Relaxed structures: C2/m Ta2Te3(20-1) on Fm-3m Au(111)

4 cells of Ta2Te3(20-1) on 20 of Au(111), with [132] along [10-1]; the film is strained by +3.8% and −2.5% in the plane and −0.8% along its normal. The learned potential PET-MAD placed the film on the substrate, for up to three pairs of terminations. DFT then relaxed up to 6 Å on each side of the interface, with the rest of the substrate held and the rest of the film rigid, and the same atoms of each slab alone.

The interface (100 Au, 32 Ta and 48 Te atoms), relaxed in r2SCAN+rVV10:
180
Lattice="-11.6294 0 0 4.361 -12.5892 0 0 0 38.4" pbc="T T F"
Au -7.267 -10.913 7.246
Au -4.36 -10.913 7.246
Au -1.452 -10.913 7.246
Au 1.455 -10.913 7.246
Au -5.813 -8.396 7.246
Au -2.906 -8.396 7.246
Au 0.001 -8.396 7.246
Au 2.909 -8.396 7.246
Au -7.267 -5.878 7.246
Au -4.359 -5.878 7.246
Au -1.452 -5.878 7.246
Au 1.455 -5.878 7.246
Au -8.721 -3.36 7.246
Au -5.813 -3.36 7.246
Au -2.906 -3.36 7.246
Au 0.002 -3.36 7.246
Au -10.174 -0.842 7.246
Au -7.267 -0.842 7.246
Au -4.359 -0.842 7.246
Au -1.452 -0.842 7.246
Au -5.814 -10.075 9.674
Au -2.907 -10.075 9.674
Au 0 -10.075 9.674
Au 2.908 -10.075 9.674
Au -7.268 -7.558 9.674
Au -4.361 -7.558 9.674
Au -1.454 -7.558 9.674
Au 1.454 -7.558 9.674
Au -8.722 -5.04 9.674
Au -5.814 -5.04 9.674
Au -2.907 -5.04 9.674
Au 0 -5.04 9.674
Au -10.176 -2.522 9.674
Au -7.268 -2.522 9.674
Au -4.361 -2.522 9.674
Au -1.454 -2.522 9.674
Au -8.722 -0.004 9.674
Au -5.814 -0.004 9.674
Au -2.907 -0.004 9.674
Au 0 -0.004 9.674
Au -5.815 -11.75 12.045
Au -2.907 -11.75 12.045
Au 0 -11.75 12.045
Au 2.907 -11.75 12.045
Au -7.268 -9.232 12.045
Au -4.361 -9.232 12.045
Au -1.454 -9.232 12.045
Au 1.454 -9.232 12.045
Au -8.722 -6.714 12.045
Au -5.815 -6.714 12.045
Au -2.907 -6.714 12.045
Au 0 -6.714 12.045
Au -7.268 -4.196 12.045
Au -4.361 -4.196 12.045
Au -1.454 -4.196 12.045
Au 1.454 -4.196 12.045
Au -8.722 -1.679 12.045
Au -5.815 -1.679 12.045
Au -2.907 -1.679 12.045
Au 0 -1.679 12.045
Au -4.362 -10.899 14.332
Au -8.683 -8.393 14.348
Au -0.001 -8.382 14.344
Au 1.454 -5.858 14.348
Au -10.191 -0.835 14.338
Au -7.259 -10.917 14.39
Au -1.423 -10.917 14.356
Au 1.487 -10.928 14.386
Au -5.796 -8.376 14.412
Au -2.926 -8.373 14.372
Au -7.219 -5.88 14.407
Au -1.481 -5.844 14.385
Au -8.696 -3.365 14.365
Au -5.75 -3.389 14.45
Au -0.023 -3.329 14.377
Au -7.217 -0.863 14.36
Au -4.304 -0.866 14.444
Au -4.351 -5.862 14.499
Au -2.902 -3.349 14.519
Au -1.461 -0.837 14.467
Au -4.376 -12.571 16.609
Au 1.502 -7.573 16.626
Au -2.935 -10.076 16.659
Au 0.062 -10.069 16.671
Au -1.515 -7.521 16.672
Au -8.678 -5.079 16.681
Au -0.06 -4.986 16.676
Au -7.176 -2.563 16.701
Au -10.199 -2.469 16.665
Au -5.721 -0.017 16.702
Au -5.796 -10.086 16.799
Au 2.971 -10.052 16.767
Au -7.247 -7.624 16.813
Au -7.235 -12.552 16.851
Au 1.541 -12.507 16.93
Au -4.372 -7.597 16.908
Au -2.934 -5.03 16.945
Au -1.442 -2.462 16.934
Au -5.816 -5.125 16.951
Au -4.304 -2.504 16.969
Te -0.495 -8.545 19.129
Te 1.322 -5.379 19.141
Te -8.498 -2.24 19.139
Te -2.32 -11.686 19.157
Te -6.227 -11.673 19.794
Te 1.541 -11.701 19.8
Te -8.316 -8.483 19.78
Te -4.392 -8.498 19.818
Te -6.422 -5.358 19.804
Te -2.576 -5.37 19.822
Te -4.688 -2.203 19.805
Te -0.783 -2.243 19.83
Ta -2.112 -9.693 21.093
Ta -0.306 -6.576 21.108
Ta -10.112 -3.411 21.1
Ta -8.325 -0.273 21.093
Ta -0.809 -12.392 21.348
Ta 0.948 -9.334 21.345
Ta -8.817 -6.118 21.345
Ta -7.067 -3.054 21.352
Ta 3.603 -10.63 21.644
Ta -6.27 -7.583 21.649
Ta -4.395 -4.342 21.655
Ta -2.64 -1.29 21.661
Ta -5.014 -10.266 21.939
Ta -3.17 -7.114 21.943
Ta -11.173 -0.817 21.935
Ta -1.372 -3.984 21.952
Te -2.697 -11.471 23.177
Te 1.236 -11.481 23.204
Te -8.636 -8.306 23.199
Te -0.877 -8.326 23.203
Te -6.765 -5.194 23.203
Te 0.946 -5.178 23.19
Te -8.88 -2.022 23.202
Te -5.013 -2.008 23.197
Te -6.65 -11.423 23.914
Te -4.833 -8.276 23.914
Te -3.016 -5.128 23.914
Te -1.199 -1.981 23.914
Te -1.04 -10.363 26.35
Te 0.777 -7.215 26.35
Te -9.035 -4.068 26.35
Te -7.218 -0.921 26.35
Te 2.781 -10.33 27.036
Te -7.032 -7.183 27.036
Te -5.215 -4.036 27.036
Te -3.397 -0.888 27.036
Te -4.968 -10.322 27.128
Te -3.15 -7.174 27.128
Te -1.333 -4.027 27.128
Te -11.146 -0.88 27.128
Ta -2.703 -11.504 28.312
Ta -0.886 -8.357 28.312
Ta 0.931 -5.21 28.312
Ta -8.881 -2.062 28.312
Ta 0.425 -11.097 28.562
Ta 2.242 -7.949 28.562
Ta -7.57 -4.802 28.562
Ta -5.753 -1.655 28.562
Ta 2.96 -12.497 28.924
Ta -6.853 -9.35 28.924
Ta -5.036 -6.202 28.924
Ta -3.218 -3.055 28.924
Ta -5.536 -12.092 29.245
Ta -3.718 -8.945 29.245
Ta -1.901 -5.797 29.245
Ta -0.084 -2.65 29.245
Te -1.437 -10.13 30.43
Te 2.424 -10.117 30.441
Te -7.388 -6.97 30.441
Te 0.38 -6.982 30.43
Te -9.432 -3.835 30.43
Te -5.571 -3.822 30.441
Te -7.615 -0.688 30.43
Te -3.754 -0.675 30.441
Te -5.426 -10.059 31.186
Te -3.609 -6.912 31.186
Te -1.792 -3.765 31.186
Te 0.025 -0.617 31.186

The strained slab of C2/m Ta2Te3(20-1) alone (32 Ta and 48 Te atoms), relaxed in r2SCAN+rVV10:
80
Lattice="-11.6294 0 0 4.361 -12.5892 0 0 0 25.6" pbc="T T F"
Te -2.255 -11.68 6.768
Te -0.436 -8.538 6.765
Te 1.38 -5.386 6.768
Te -8.432 -2.243 6.765
Te 1.546 -11.656 7.497
Te -6.251 -11.645 7.516
Te -8.334 -8.468 7.488
Te -4.44 -8.496 7.522
Te -6.449 -5.362 7.497
Te -2.616 -5.351 7.516
Te -4.699 -2.174 7.488
Te -0.806 -2.201 7.522
Ta -2.095 -9.681 8.729
Ta -0.283 -6.541 8.735
Ta -10.091 -3.386 8.729
Ta -8.278 -0.247 8.735
Ta -0.833 -12.371 9.036
Ta 0.924 -9.326 9.04
Ta -8.828 -6.076 9.036
Ta -7.071 -3.031 9.04
Ta 3.578 -10.591 9.362
Ta -6.295 -7.556 9.367
Ta -4.417 -4.297 9.362
Ta -2.661 -1.261 9.367
Ta -5.027 -10.255 9.624
Ta -3.203 -7.099 9.62
Ta -1.393 -3.96 9.624
Ta -11.198 -0.804 9.62
Te -2.715 -11.421 10.832
Te -0.905 -8.271 10.837
Te 0.919 -5.126 10.832
Te -8.9 -1.977 10.837
Te 1.211 -11.454 10.908
Te -8.663 -8.268 10.902
Te -6.784 -5.16 10.908
Te -5.029 -1.974 10.902
Te -6.656 -11.404 11.589
Te -4.839 -8.257 11.589
Te -3.022 -5.11 11.589
Te -1.205 -1.962 11.589
Te -1.046 -10.344 14.025
Te 0.771 -7.197 14.025
Te -9.041 -4.05 14.025
Te -7.224 -0.902 14.025
Te 2.775 -10.312 14.711
Te -7.038 -7.165 14.711
Te -5.221 -4.017 14.711
Te -3.404 -0.87 14.711
Te -4.973 -10.303 14.803
Te -3.156 -7.156 14.803
Te -1.339 -4.008 14.803
Te -11.152 -0.861 14.803
Ta -2.709 -11.486 15.987
Ta -0.892 -8.338 15.987
Ta 0.925 -5.191 15.987
Ta -8.887 -2.044 15.987
Ta 0.419 -11.078 16.237
Ta 2.236 -7.931 16.237
Ta -7.576 -4.783 16.237
Ta -5.759 -1.636 16.237
Ta 2.954 -12.478 16.599
Ta -6.859 -9.331 16.599
Ta -5.042 -6.184 16.599
Ta -3.224 -3.036 16.599
Ta -5.541 -12.073 16.92
Ta -3.724 -8.926 16.92
Ta -1.907 -5.779 16.92
Ta -0.09 -2.632 16.92
Te -1.443 -10.111 18.105
Te 2.418 -10.098 18.115
Te -7.394 -6.951 18.115
Te 0.374 -6.964 18.105
Te -9.438 -3.817 18.105
Te -5.577 -3.804 18.115
Te -7.621 -0.669 18.105
Te -3.76 -0.656 18.115
Te -5.433 -10.041 18.861
Te -3.615 -6.893 18.861
Te -1.798 -3.746 18.861
Te 0.019 -0.599 18.861
